Relaxed point defects in Li2SiS2Te (Cmc21)

Each is one defect in a periodic cell, named by the atoms that it adds and removes. Nearby atoms may have rearranged, and its site needn't be the most stable one. Unless it was free, the lattice is the bulk crystal's, which may come from another functional.

One S vacancy (Li16S15Si8Te8, charge +2), loosely relaxed in r2SCAN:
47
Lattice="0 7.0531 -6.6254 0 7.0531 6.6254 11.6728 0 0" pbc="T T T"
Te 5.659 8.123 -4.289
S 4.138 4.671 -4.053
Te 11.661 4.698 -4.14
S 7.69 4.845 -4.037
S 9.793 8.321 -4.016
Si 5.87 5.699 -3.502
Si 10.976 9.712 -3.178
Li 7.722 9.578 -3.145
Li 9.441 6.058 -2.96
Li 2.327 5.599 -2.919
Li 4.082 9.891 -2.924
Te 11.635 2.38 -0.852
Te 5.82 5.916 -0.936
Te 5.851 13.004 -0.944
S 4.048 2.309 -0.752
S 7.601 9.322 -0.76
Te 11.581 9.441 -0.822
S 7.606 2.285 -0.708
S 4.003 9.266 -0.676
S 1.756 5.775 -0.619
S 9.831 5.765 -0.607
S 1.837 12.756 -0.62
S 9.9 12.849 -0.647
Li 2.246 0.939 -0.173
Si 5.82 1.333 -0.223
Si 11.622 4.824 -0.192
Si 5.835 8.356 -0.202
Si 0 11.935 -0.077
Li 9.411 0.985 0.143
Li 3.702 4.499 0.21
Li 7.932 4.476 0.247
Li 3.751 11.501 0.225
Li 7.992 11.54 0.209
Li 2.274 7.931 0.338
Li 9.337 7.983 0.325
Te 0.251 4.626 2.411
Te 5.933 8.203 2.362
S 7.707 4.791 2.637
S 4.112 4.887 2.563
S 1.783 8.324 2.669
S 9.881 8.335 2.656
Si 5.93 5.785 3.113
Si 11.663 9.263 3.185
Li 3.761 9.529 3.481
Li 8.035 9.678 3.541
Li 9.531 6.125 3.593
Li 2.382 6.177 3.684

One S vacancy (Li16S15Si8Te8, charge -2), loosely relaxed in r2SCAN:
47
Lattice="0 7.0531 -6.6254 0 7.0531 6.6254 11.6728 0 0" pbc="T T T"
S 9.645 8.132 -4.177
Si 0.123 8.454 -4.159
Te 11.638 4.807 -4.092
Te 5.627 8.257 -4.116
S 7.541 4.793 -3.965
S 3.957 4.903 -3.832
Si 5.802 5.808 -3.408
Li 8.06 9.561 -3.067
Li 9.454 6.063 -3.005
Li 1.994 6.267 -2.977
Li 2.705 10.694 -2.183
Te 0.258 9.287 -1.488
Te 11.647 2.323 -0.949
S 10.005 12.787 -0.869
Te 5.909 5.974 -0.823
S 1.906 12.689 -0.818
Te 5.893 12.984 -0.807
S 3.951 2.208 -0.58
S 7.55 2.293 -0.641
S 1.878 5.736 -0.643
S 9.936 5.742 -0.603
S 4.097 9.349 -0.559
S 7.701 9.359 -0.628
Si 0.05 11.618 -0.236
Si 5.786 1.327 -0.062
Si 0.076 4.762 -0.142
Si 5.91 8.433 -0.088
Li 9.454 0.818 0.122
Li 9.849 8.125 0.05
Li 1.988 0.802 0.194
Li 2.075 8.059 0.184
Li 8.185 11.64 0.242
Li 3.698 4.485 0.326
Li 8.083 4.487 0.328
Li 3.7 11.592 0.424
Te 0.168 4.194 2.296
Te 5.885 8.225 2.501
S 9.961 8.395 2.499
S 1.815 8.48 2.562
S 7.636 4.809 2.701
S 4.045 4.864 2.716
Si 0.015 9.434 3.118
Si 5.858 5.771 3.234
Li 9.74 6.026 3.395
Li 2.035 6.226 3.431
Li 8.095 9.59 3.574
Li 3.646 9.658 3.634

One S vacancy (Li16S15Si8Te8, charge +1, atomic moments summing to 0.5 μB), loosely relaxed in r2SCAN:
47
Lattice="0 7.0531 -6.6254 0 7.0531 6.6254 11.6728 0 0" pbc="T T T"
Te 5.525 8.118 -4.274
Te 11.631 4.704 -4.155
S 4.149 4.627 -4.031
S 7.695 4.87 -4.026
S 9.751 8.271 -4.007
Si 5.861 5.694 -3.491
Li 7.68 9.488 -3.204
Si 10.479 9.964 -3.072
Li 2.291 5.585 -2.973
Li 9.444 6.119 -2.906
Li 3.899 9.914 -2.909
Te 11.616 2.393 -0.897
Te 5.846 5.911 -0.925
Te 0.046 9.467 -0.909
Te 5.865 12.998 -0.933
S 7.631 9.324 -0.768
S 4.048 2.324 -0.744
S 7.602 2.267 -0.666
S 1.788 5.783 -0.67
S 4.045 9.266 -0.654
S 9.937 12.83 -0.713
S 1.854 12.789 -0.588
S 9.872 5.783 -0.542
Li 2.201 0.983 -0.16
Si 5.806 1.325 -0.205
Si 5.879 8.355 -0.187
Si 11.671 4.828 -0.136
Si 0.019 11.892 -0.091
Li 9.432 0.948 0.201
Li 3.688 4.525 0.23
Li 3.75 11.514 0.232
Li 8.045 11.554 0.194
Li 7.973 4.481 0.258
Li 2.261 7.932 0.325
Li 9.518 8.08 0.269
Te 0.473 4.38 2.342
Te 5.961 8.212 2.379
S 7.689 4.763 2.645
S 4.098 4.924 2.595
S 9.883 8.319 2.642
S 1.789 8.353 2.652
Si 5.936 5.79 3.125
Si 11.655 9.28 3.164
Li 9.704 6.015 3.477
Li 3.757 9.494 3.495
Li 8.069 9.677 3.568
Li 2.238 6.175 3.663

One S vacancy (Li16S15Si8Te8, charge -1, atomic moments summing to 0.4 μB), loosely relaxed in r2SCAN:
47
Lattice="0 7.0531 -6.6254 0 7.0531 6.6254 11.6728 0 0" pbc="T T T"
Te 11.642 4.728 -4.207
Te 5.577 8.232 -4.14
S 9.666 8.191 -4.125
Si 0.098 8.618 -4.065
S 7.561 4.804 -3.978
S 3.986 4.847 -3.852
Si 5.809 5.796 -3.415
Li 9.456 6.059 -3.055
Li 7.948 9.557 -3.087
Li 2.062 6.149 -3.047
Li 2.766 10.674 -2.184
Te 0.222 9.412 -1.26
Te 11.652 2.337 -0.949
Te 5.905 5.961 -0.832
S 1.923 12.718 -0.775
S 10 12.791 -0.818
Te 5.887 12.984 -0.825
S 9.932 5.742 -0.655
S 1.844 5.758 -0.685
S 3.973 2.24 -0.611
S 7.565 2.279 -0.638
S 4.095 9.331 -0.571
S 7.702 9.339 -0.644
Si 0.074 11.741 -0.248
Si 5.788 1.328 -0.078
Si 0.06 4.783 -0.149
Si 5.911 8.412 -0.101
Li 9.762 8.08 0.1
Li 2.074 0.876 0.174
Li 9.435 0.858 0.155
Li 2.136 8.038 0.218
Li 8.139 11.601 0.245
Li 3.693 4.51 0.298
Li 8.069 4.489 0.307
Li 3.758 11.56 0.423
Te 0.135 4.294 2.326
Te 5.892 8.217 2.482
S 9.944 8.333 2.542
S 1.83 8.428 2.588
S 7.626 4.799 2.687
S 4.038 4.858 2.699
Si 0.017 9.347 3.109
Si 5.852 5.77 3.216
Li 9.691 5.992 3.416
Li 2.075 6.205 3.437
Li 3.681 9.627 3.615
Li 8.078 9.599 3.578

One Te vacancy (Li16S16Si8Te7, charge +2), relaxed in r2SCAN:
47
Lattice="0 7.0531 -6.6254 0 7.0531 6.6254 11.6728 0 0" pbc="T T T"
Te 5.84 8.164 -4.235
Si 0.002 9.189 -4.124
Te 0.003 4.676 -4.009
S 4.049 4.795 -4.001
S 7.629 4.794 -3.997
S 1.817 8.3 -3.952
S 9.859 8.301 -3.967
Si 5.839 5.736 -3.474
Li 3.771 9.688 -3.114
Li 7.91 9.686 -3.111
Li 2.267 6.039 -3.006
Li 9.412 6.043 -3.009
Te 5.84 5.939 -0.91
Te 5.845 13.013 -0.928
Te 0.002 2.431 -0.846
S 4.047 2.269 -0.704
S 7.624 2.277 -0.704
S 1.803 5.81 -0.657
S 9.876 5.811 -0.659
S 4.039 9.308 -0.736
S 7.64 9.309 -0.733
S 1.803 12.696 -0.64
S 9.882 12.693 -0.648
Si 5.838 1.332 -0.176
Si 0.002 4.904 -0.162
Si 5.839 8.372 -0.199
Li 2.313 0.955 0.243
Li 9.363 0.957 0.229
Li 3.698 4.492 0.218
Li 7.983 4.495 0.222
Si 0.005 12.306 0.193
Li 2.392 7.907 0.346
Li 9.291 7.908 0.342
Li 3.814 11.485 0.281
Li 7.878 11.486 0.285
Te 0.005 4.622 2.424
Te 5.841 8.197 2.378
S 4.042 4.84 2.597
S 7.638 4.836 2.6
S 9.876 8.333 2.649
S 1.803 8.329 2.651
Si 5.841 5.769 3.123
Si 0.004 9.194 3.186
Li 2.23 6.098 3.548
Li 9.452 6.098 3.538
Li 3.715 9.629 3.549
Li 7.966 9.63 3.551

One Te vacancy (Li16S16Si8Te7, charge -2), loosely relaxed in r2SCAN:
47
Lattice="0 7.0531 -6.6254 0 7.0531 6.6254 11.6728 0 0" pbc="T T T"
Te 5.838 8.201 -4.202
Te 0.006 4.756 -4.115
S 1.81 8.223 -4.052
S 9.858 8.224 -4.064
S 4.053 4.793 -3.979
S 7.629 4.791 -3.978
Si 5.841 5.74 -3.479
Li 2.149 6.098 -3.055
Li 9.535 6.099 -3.058
Si 11.666 9.049 -3.135
Li 3.555 9.568 -3.129
Li 8.12 9.568 -3.124
Te 0.001 2.455 -0.888
Te 5.841 5.944 -0.891
Te 5.839 13.002 -0.896
S 4.023 2.262 -0.655
S 7.643 2.274 -0.658
S 4.053 9.342 -0.69
S 7.634 9.348 -0.689
S 1.743 12.686 -0.725
S 9.929 12.706 -0.731
S 1.785 5.909 -0.639
S 9.905 5.919 -0.64
Si 5.837 1.345 -0.164
Si 5.845 8.4 -0.164
Si 11.663 11.424 -0.209
Si 0.005 4.919 -0.078
Li 9.75 8.252 0.147
Li 2.08 0.786 0.222
Li 9.585 0.802 0.21
Li 1.966 8.222 0.17
Li 3.62 11.61 0.216
Li 8.062 11.618 0.217
Li 3.596 4.54 0.252
Li 8.093 4.549 0.255
Te 0.005 4.559 2.419
Te 5.841 8.19 2.416
S 4.041 4.819 2.64
S 7.637 4.815 2.643
S 1.772 8.398 2.6
S 9.909 8.403 2.587
Si 5.84 5.737 3.15
Si 0.003 9.409 3.17
Li 9.651 6.092 3.547
Li 2.031 6.087 3.557
Li 3.636 9.606 3.563
Li 8.047 9.605 3.561

One Te vacancy (Li16S16Si8Te7, charge +1, atomic moments summing to 0.5 μB), relaxed in r2SCAN:
47
Lattice="0 7.0531 -6.6254 0 7.0531 6.6254 11.6728 0 0" pbc="T T T"
Si 0.004 9.134 -4.494
Te 5.84 8.181 -4.221
Te 0.003 4.689 -4.047
S 4.046 4.807 -3.989
S 7.634 4.806 -3.985
S 1.817 8.285 -3.962
S 9.861 8.288 -3.967
Si 5.84 5.745 -3.471
Li 3.691 9.66 -3.115
Li 7.989 9.659 -3.113
Li 2.204 6.062 -3.026
Li 9.477 6.066 -3.03
Te 5.838 5.947 -0.897
Te 5.844 13.011 -0.91
S 4.049 2.274 -0.701
S 7.626 2.28 -0.7
Te 0.002 2.379 -0.676
S 1.799 5.789 -0.662
S 9.88 5.789 -0.666
S 4.038 9.317 -0.714
S 7.641 9.317 -0.712
S 1.819 12.732 -0.701
S 9.865 12.734 -0.702
Si 5.839 1.342 -0.172
Si 5.839 8.383 -0.183
Si 0.003 4.899 -0.085
Li 3.678 4.494 0.231
Li 8.002 4.498 0.232
Si 0.007 12.54 0.225
Li 2.392 0.876 0.312
Li 9.286 0.879 0.307
Li 2.352 7.902 0.329
Li 9.327 7.901 0.327
Li 3.752 11.517 0.28
Li 7.938 11.515 0.285
Te 5.839 8.195 2.394
Te 0.003 4.598 2.454
S 4.046 4.829 2.612
S 7.635 4.828 2.613
S 9.879 8.313 2.649
S 1.8 8.31 2.651
Si 5.841 5.76 3.138
Si 0.004 9.212 3.181
Li 2.179 6.073 3.522
Li 9.501 6.074 3.521
Li 3.683 9.626 3.546
Li 7.996 9.625 3.548

One Te vacancy (Li16S16Si8Te7, charge -1, atomic moments summing to 0.6 μB), loosely relaxed in r2SCAN:
47
Lattice="0 7.0531 -6.6254 0 7.0531 6.6254 11.6728 0 0" pbc="T T T"
Te 0.003 4.619 -4.282
Te 5.838 8.202 -4.193
S 4.043 4.806 -3.978
S 7.635 4.803 -3.977
S 1.783 8.346 -3.9
S 9.892 8.348 -3.91
Si 5.84 5.745 -3.475
Si 0 9.312 -3.217
Li 2.091 6.082 -3.116
Li 9.587 6.083 -3.12
Li 3.64 9.622 -3.072
Li 8.039 9.621 -3.07
Te 0.001 2.415 -0.908
Te 5.841 5.936 -0.89
Te 5.839 12.983 -0.9
S 1.786 5.835 -0.715
S 9.899 5.839 -0.718
S 4.051 9.343 -0.664
S 7.635 9.345 -0.662
S 1.758 12.756 -0.728
S 9.917 12.761 -0.732
S 4.027 2.247 -0.648
S 7.648 2.253 -0.65
Si 11.671 11.533 -0.399
Si 5.839 1.325 -0.152
Si 0.005 4.868 -0.157
Si 5.843 8.393 -0.148
Li 3.625 4.519 0.232
Li 8.06 4.524 0.233
Li 2.164 8.035 0.241
Li 9.538 8.047 0.227
Li 3.627 11.602 0.233
Li 8.054 11.604 0.234
Li 2.105 0.877 0.303
Li 9.567 0.882 0.296
Te 0.003 4.672 2.381
Te 5.842 8.209 2.433
S 4.045 4.817 2.626
S 7.633 4.812 2.628
S 1.791 8.335 2.614
S 9.892 8.337 2.606
Si 5.84 5.745 3.147
Si 0.004 9.309 3.148
Li 2.125 6.083 3.558
Li 9.554 6.085 3.551
Li 3.632 9.615 3.572
Li 8.052 9.612 3.57

One Li vacancy (Li15S16Si8Te8, charge -1), relaxed in r2SCAN:
47
Lattice="0 7.0531 -6.6254 0 7.0531 6.6254 11.6728 0 0" pbc="T T T"
Te 11.671 4.629 -4.211
Te 5.837 8.172 -4.216
S 1.767 8.325 -4.056
S 4.033 4.794 -4.004
S 7.617 4.79 -3.978
S 9.866 8.329 -3.993
Si 5.819 5.738 -3.477
Si 0.018 9.229 -3.471
Li 2.144 6.122 -3.12
Li 9.519 6.082 -3.092
Li 3.618 9.578 -3.119
Li 8.001 9.599 -3.074
Te 0.241 2.376 -0.874
Te 5.797 5.942 -0.891
Te 11.635 9.448 -0.89
Te 5.838 13.01 -0.895
S 7.743 2.223 -0.655
S 4.144 2.307 -0.716
S 9.867 5.736 -0.695
S 1.775 5.812 -0.693
S 4.048 9.345 -0.694
S 7.64 9.294 -0.669
S 9.845 12.803 -0.674
S 1.731 12.882 -0.673
Si 5.888 1.367 -0.184
Si 0.005 4.807 -0.179
Si 5.826 8.384 -0.164
Si 0 11.895 -0.182
Li 9.681 0.976 0.21
Li 3.612 4.463 0.241
Li 7.99 4.48 0.224
Li 2.148 8.051 0.207
Li 7.985 11.545 0.245
Li 3.607 11.632 0.211
Li 9.517 7.984 0.26
Te 11.669 4.629 2.408
Te 5.823 8.169 2.415
S 4.026 4.804 2.641
S 7.62 4.797 2.623
S 1.783 8.31 2.595
S 9.877 8.326 2.664
Si 5.825 5.729 3.161
Si 0.011 9.259 3.193
Li 2.142 6.096 3.592
Li 9.517 6.073 3.559
Li 3.64 9.6 3.567
Li 8.009 9.607 3.577

One Si vacancy (Li16S16Si7Te8, charge -4), relaxed in r2SCAN:
47
Lattice="0 7.0531 -6.6254 0 7.0531 6.6254 11.6728 0 0" pbc="T T T"
Te 11.66 4.765 -4.178
Te 5.853 8.149 -4.174
S 9.655 8.145 -4.072
S 4.062 4.717 -3.954
S 7.589 4.706 -3.953
S 2.041 8.178 -4.042
Si 5.828 5.709 -3.455
Li 2.198 6.172 -3.121
Li 9.45 6.159 -3.119
Li 3.555 9.48 -3.083
Li 8.189 9.48 -3.078
Te 0.005 9.565 -1.097
Te 11.669 2.511 -0.935
Te 5.837 5.953 -0.851
Te 5.831 13.009 -0.833
S 4.044 2.265 -0.677
S 7.615 2.269 -0.676
S 1.807 5.84 -0.711
S 9.856 5.839 -0.71
S 1.76 12.873 -0.727
S 9.9 12.86 -0.748
S 4.052 9.345 -0.618
S 7.627 9.348 -0.62
Si 11.667 11.823 -0.17
Si 5.83 1.356 -0.096
Si 5.841 8.406 -0.125
Si 11.669 4.979 -0.039
Li 1.964 8.135 0.128
Li 9.719 8.137 0.123
Li 9.542 0.918 0.345
Li 3.495 4.461 0.336
Li 8.169 4.462 0.336
Li 3.56 11.618 0.261
Li 8.103 11.622 0.264
Li 2.125 0.928 0.375
Te 0.001 4.456 2.342
Te 5.844 8.147 2.466
S 1.789 8.373 2.584
S 9.885 8.374 2.579
S 4.036 4.79 2.704
S 7.633 4.781 2.705
Si 0 9.363 3.132
Si 5.837 5.704 3.203
Li 9.755 6.04 3.439
Li 1.917 6.041 3.457
Li 3.638 9.558 3.574
Li 8.04 9.556 3.579

One interstitial S atom (Li16S17Si8Te8, charge -2), loosely relaxed in r2SCAN:
49
Lattice="0 7.0531 -6.6254 0 7.0531 6.6254 11.6728 0 0" pbc="T T T"
Li 9.161 7.552 -6.096
Si 11.499 8.722 -4.583
Te 11.614 4.802 -4.455
Te 5.841 8.21 -4.062
S 1.756 8.093 -3.964
S 4.026 4.838 -3.911
S 7.593 4.778 -3.886
S 9.634 8.198 -3.739
Si 5.815 5.771 -3.382
Li 9.538 5.988 -2.968
Li 3.378 9.597 -2.997
Li 2.047 5.944 -2.791
Li 8.342 9.903 -2.711
Te 1.102 3.378 -1.546
Te 11.659 9.441 -0.998
S 9.657 12.568 -0.929
S 1.716 12.717 -0.933
Te 5.866 5.946 -0.794
Te 5.784 12.978 -0.782
S 7.688 2.191 -0.558
S 9.915 5.866 -0.588
S 4.151 9.428 -0.645
S 4.088 2.244 -0.549
S 7.688 9.258 -0.467
Si 11.55 11.792 -0.364
S 1.921 6.233 -0.287
Si 0.135 5.132 -0.05
Si 5.872 1.32 -0.018
Si 5.851 8.388 -0.042
S 11.294 1.161 0.076
Li 1.984 0.773 0.2
Li 2.121 8.485 0.244
Li 8.113 4.462 0.306
Li 3.645 4.569 0.305
Li 7.957 11.489 0.348
Li 3.501 11.641 0.3
Li 9.709 8.128 0.358
Te 11.64 4.304 2.349
Te 5.762 8.17 2.536
S 1.822 8.418 2.566
S 4.025 4.772 2.705
S 7.582 4.832 2.661
S 9.913 8.413 2.804
Si 0.046 9.454 2.995
Si 5.793 5.728 3.25
Li 2.008 6.069 3.342
Li 9.612 6.052 3.397
Li 7.968 9.581 3.669
Li 3.614 9.682 3.687

One interstitial S atom (Li16S17Si8Te8, charge -1, atomic moments summing to 0.6 μB), loosely relaxed in r2SCAN:
49
Lattice="0 7.0531 -6.6254 0 7.0531 6.6254 11.6728 0 0" pbc="T T T"
Si 11.58 8.864 -4.567
Te 11.628 4.756 -4.336
Te 5.864 8.189 -4.079
S 1.811 8.188 -3.987
S 4.01 4.815 -3.897
S 7.583 4.771 -3.901
S 9.73 8.178 -3.844
Si 5.807 5.751 -3.375
Li 9.5 5.991 -2.987
Li 3.529 9.61 -3.02
Li 2.1 6.05 -2.915
Li 8.25 9.762 -2.812
Te 0.947 3.222 -1.415
Te 11.613 9.443 -0.963
Te 5.842 5.94 -0.797
S 1.758 12.705 -0.826
S 9.735 12.658 -0.791
Te 5.81 12.981 -0.793
S 4.058 2.229 -0.557
S 7.641 2.246 -0.578
S 9.851 5.883 -0.603
S 4.116 9.398 -0.643
S 1.856 6.2 -0.461
S 7.66 9.272 -0.516
Si 11.594 11.784 -0.282
Si 0.062 5.18 -0.066
Si 5.837 8.381 -0.06
Si 5.854 1.317 -0.033
S 11.362 1.318 0.034
Li 2.095 8.43 0.23
Li 2.123 0.716 0.265
Li 8.048 4.494 0.327
Li 3.625 4.58 0.279
Li 7.973 11.493 0.336
Li 3.585 11.593 0.31
Li 9.144 0.613 0.44
Li 9.634 8.138 0.362
Te 11.649 4.4 2.355
Te 5.787 8.165 2.516
S 1.79 8.337 2.582
S 4.035 4.783 2.683
S 7.602 4.807 2.695
S 9.88 8.378 2.814
Si 0.02 9.378 2.983
Si 5.808 5.727 3.243
Li 2.07 6.033 3.456
Li 9.563 6.043 3.508
Li 3.629 9.617 3.659
Li 7.946 9.599 3.655

One interstitial Te atom (Li16S16Si8Te9, charge -2), loosely relaxed in r2SCAN:
49
Lattice="0 7.0531 -6.6254 0 7.0531 6.6254 11.6728 0 0" pbc="T T T"
S 4.165 4.766 -4.275
Te 11.173 4.574 -4.219
Li 1.92 5.875 -4.167
Te 5.929 8.177 -4.137
S 7.603 4.742 -3.948
S 9.84 8.219 -3.776
S 1.76 8.266 -3.753
Si 5.826 5.717 -3.507
Li 3.714 9.623 -3.208
Si 11.596 9.184 -3.105
Li 9.298 6.089 -2.998
Li 8.126 9.692 -2.935
Li 3.32 3.217 -2.597
S 1.986 5.093 -1.923
Li 2.53 7.442 -1.455
Te 5.827 5.911 -0.898
Te 5.783 13.068 -0.872
S 9.967 5.823 -0.811
S 4.158 9.293 -0.839
S 7.604 2.294 -0.641
Te 11.466 2.571 -0.578
Si 0.308 5.102 -0.591
S 9.719 12.961 -0.582
S 7.748 9.247 -0.549
Te 0.135 9.45 -0.545
S 4.022 2.372 -0.435
S 1.658 12.955 -0.375
Si 5.814 1.389 -0.07
Si 5.895 8.366 -0.15
Si 11.485 11.922 -0.115
Li 3.592 11.492 0.006
Li 8.201 4.522 0.25
Li 3.411 4.811 0.247
Li 7.966 11.544 0.295
Li 2.011 1.176 0.37
Li 9.406 1.031 0.463
Li 9.776 7.886 0.463
Te 1.393 6.656 0.938
Te 5.678 8.197 2.427
S 7.592 4.831 2.651
Te 11.523 4.436 2.793
S 3.999 4.825 2.752
S 9.908 8.217 2.882
Si 5.796 5.774 3.174
S 1.872 8.682 3.163
Si 11.612 9.314 3.483
Li 7.959 9.502 3.55
Li 9.509 5.987 3.678
Li 1.969 6.144 3.698

One interstitial Li atom (Li17S16Si8Te8, charge +1), loosely relaxed in r2SCAN:
49
Lattice="0 7.0531 -6.6254 0 7.0531 6.6254 11.6728 0 0" pbc="T T T"
Te 5.852 8.179 -4.273
Te 0.004 4.603 -4.196
S 4.108 4.756 -4.043
S 7.695 4.85 -4.003
S 1.799 8.228 -4.008
S 9.876 8.323 -3.903
Si 5.869 5.739 -3.512
Si 0.042 9.204 -3.461
Li 2.219 6 -3.132
Li 3.66 9.549 -3.118
Li 8.011 9.65 -3.082
Li 9.534 6.088 -2.982
Te 11.662 2.336 -0.926
Te 5.872 5.906 -0.935
Te 0.103 9.45 -0.901
Te 5.834 12.895 -0.947
S 7.715 2.021 -0.807
S 4.101 2.227 -0.752
S 1.821 5.737 -0.752
S 4.041 9.255 -0.726
S 7.617 9.338 -0.715
S 1.822 12.846 -0.654
S 9.9 12.816 -0.636
S 9.906 5.744 -0.535
Si 5.846 1.223 -0.216
Si 0.082 4.766 -0.157
Si 5.847 8.354 -0.213
Si 0.033 11.894 -0.157
Li 7.968 4.31 0.119
Li 9.556 8.188 0.088
Li 2.215 0.98 0.226
Li 3.701 4.467 0.167
Li 2.216 7.944 0.219
Li 3.645 11.473 0.22
Li 8.047 11.531 0.264
Li 9.577 0.897 0.388
Li 9.654 6.01 1.881
Te 0.186 4.581 2.412
Te 5.802 8.165 2.365
S 4.079 4.743 2.564
S 7.689 4.852 2.614
S 1.744 8.234 2.599
S 9.798 8.314 2.582
Si 5.83 5.726 3.087
Si 11.65 9.206 3.124
Li 7.943 9.691 3.444
Li 3.612 9.584 3.5
Li 2.272 6.063 3.602
Li 8.543 6.888 4.325

One interstitial Si atom (Li16S16Si9Te8, charge +4), relaxed in r2SCAN:
49
Lattice="0 7.0531 -6.6254 0 7.0531 6.6254 11.6728 0 0" pbc="T T T"
Te 5.824 8.188 -4.315
S 4.045 4.807 -4.064
S 7.637 4.855 -4.102
S 1.791 8.437 -4.04
S 9.863 8.277 -3.874
Si 5.825 5.758 -3.567
Si 11.663 9.107 -3.307
Li 2.149 6.078 -3.247
Li 3.741 9.607 -3.11
Li 7.995 9.574 -3.144
Li 9.319 6.102 -3.023
Te 5.944 5.97 -1.001
Te 5.841 12.918 -1.005
Te 11.56 2.265 -0.876
S 7.705 2.028 -0.804
S 4.055 2.222 -0.803
S 1.837 5.689 -0.799
S 3.98 9.234 -0.763
Te 0.081 9.385 -0.792
S 7.536 9.458 -0.821
S 9.951 12.776 -0.762
S 1.839 12.775 -0.568
Si 5.817 8.402 -0.298
Si 5.8 1.252 -0.244
S 9.933 5.762 -0.192
Si 0.213 4.661 -0.123
Si 0.035 11.848 -0.148
Li 3.835 4.478 0.03
Li 9.389 8.349 0.026
Li 7.851 4.251 0.066
Li 2.219 0.949 0.214
Li 2.264 7.883 0.229
Li 3.663 11.401 0.238
Li 8.06 11.572 0.193
Li 9.487 0.769 0.454
Si 9.755 5.951 1.979
Te 5.844 8.282 2.3
S 4.319 4.732 2.438
Te 11.489 11.495 2.438
Te 0.2 4.611 2.496
S 7.929 4.951 2.554
S 9.803 8.026 2.595
S 1.817 8.137 2.628
Si 5.865 5.928 3.068
Si 0.109 9.114 3.183
Li 3.624 9.656 3.48
Li 7.809 9.785 3.5
Li 2.579 6.085 3.773
Li 8.384 7.036 4.583

One interstitial Si atom (Li16S16Si9Te8, charge +3, atomic moments summing to 0.6 μB), loosely relaxed in r2SCAN:
49
Lattice="0 7.0531 -6.6254 0 7.0531 6.6254 11.6728 0 0" pbc="T T T"
Te 5.849 8.221 -4.306
Te 11.497 4.49 -4.215
S 4.108 4.777 -4.083
S 7.684 4.889 -4.053
S 1.797 8.214 -4
S 9.867 8.388 -3.905
Si 5.852 5.779 -3.556
Si 0.055 9.146 -3.385
Li 2.151 5.932 -3.257
Li 3.681 9.557 -3.158
Li 8.006 9.693 -3.105
Li 9.39 6.184 -3.004
Te 5.922 5.944 -0.987
Te 5.798 12.914 -1.002
Te 11.58 2.265 -0.918
Te 0.092 9.38 -0.857
S 7.688 2.03 -0.818
S 4.05 2.231 -0.771
S 1.838 5.711 -0.849
S 4.004 9.25 -0.786
S 7.572 9.416 -0.764
S 9.917 12.783 -0.771
S 1.811 12.794 -0.576
Si 5.821 8.393 -0.274
Si 5.797 1.243 -0.232
Si 0.008 11.841 -0.183
Si 0.229 4.665 -0.133
S 9.965 5.725 -0.14
Li 7.882 4.266 0.116
Li 3.778 4.492 0.076
Li 9.443 8.278 0.067
Li 2.205 0.955 0.242
Li 2.265 7.902 0.2
Li 3.653 11.419 0.213
Li 8.033 11.574 0.215
Li 9.495 0.793 0.431
Si 9.834 5.863 2.116
Te 5.776 8.275 2.319
Te 0.537 4.532 2.422
S 4.139 4.765 2.49
S 7.776 4.996 2.568
S 9.815 8.077 2.592
S 1.792 8.175 2.597
Si 5.785 5.878 3.055
Si 0.053 9.13 3.141
Li 3.603 9.649 3.499
Li 7.819 9.762 3.468
Li 2.532 6.169 3.79
Li 8.352 7.013 4.517

S in place of one Li atom (Li15S17Si8Te8, charge +1), relaxed in r2SCAN:
48
Lattice="0 7.0531 -6.6254 0 7.0531 6.6254 11.6728 0 0" pbc="T T T"
Te 11.619 4.613 -4.167
Te 5.709 8.251 -4.195
S 3.998 4.858 -3.997
S 7.591 4.872 -4.025
S 1.671 8.312 -3.985
S 9.767 8.365 -3.964
Si 5.797 5.779 -3.486
Si 11.597 9.214 -3.402
Li 2.106 6.117 -3.138
Li 9.482 6.097 -3.052
Li 3.476 9.654 -3.083
Li 7.928 9.639 -3.017
Te 0.417 2.206 -0.867
Te 5.932 5.963 -0.907
Te 5.597 13.078 -0.88
S 4.238 2.604 -0.822
Te 11.505 9.32 -0.827
S 2.647 1.131 -0.688
S 7.681 2.244 -0.668
S 9.98 5.369 -0.712
S 1.854 5.765 -0.701
S 4.054 9.331 -0.715
S 1.598 12.597 -0.743
S 7.649 9.294 -0.638
S 9.724 12.742 -0.637
Si 5.831 8.397 -0.155
Si 5.907 1.341 -0.1
Si 11.486 11.751 -0.119
Si 0.171 4.78 -0.021
Li 2.143 8.059 0.081
Li 7.805 11.547 0.224
Li 9.477 0.813 0.341
Li 3.738 4.75 0.326
Li 9.408 7.849 0.348
Li 3.478 11.49 0.3
Li 8.026 4.409 0.39
Te 5.864 8.212 2.423
Te 0.072 4.63 2.509
S 1.821 8.31 2.451
S 4.026 4.844 2.662
S 7.617 4.849 2.735
S 9.898 8.316 2.78
Si 0.075 9.223 3.078
Si 5.81 5.79 3.174
Li 3.675 9.634 3.336
Li 8.022 9.706 3.542
Li 9.551 6.055 3.61
Li 2.238 6.204 3.638
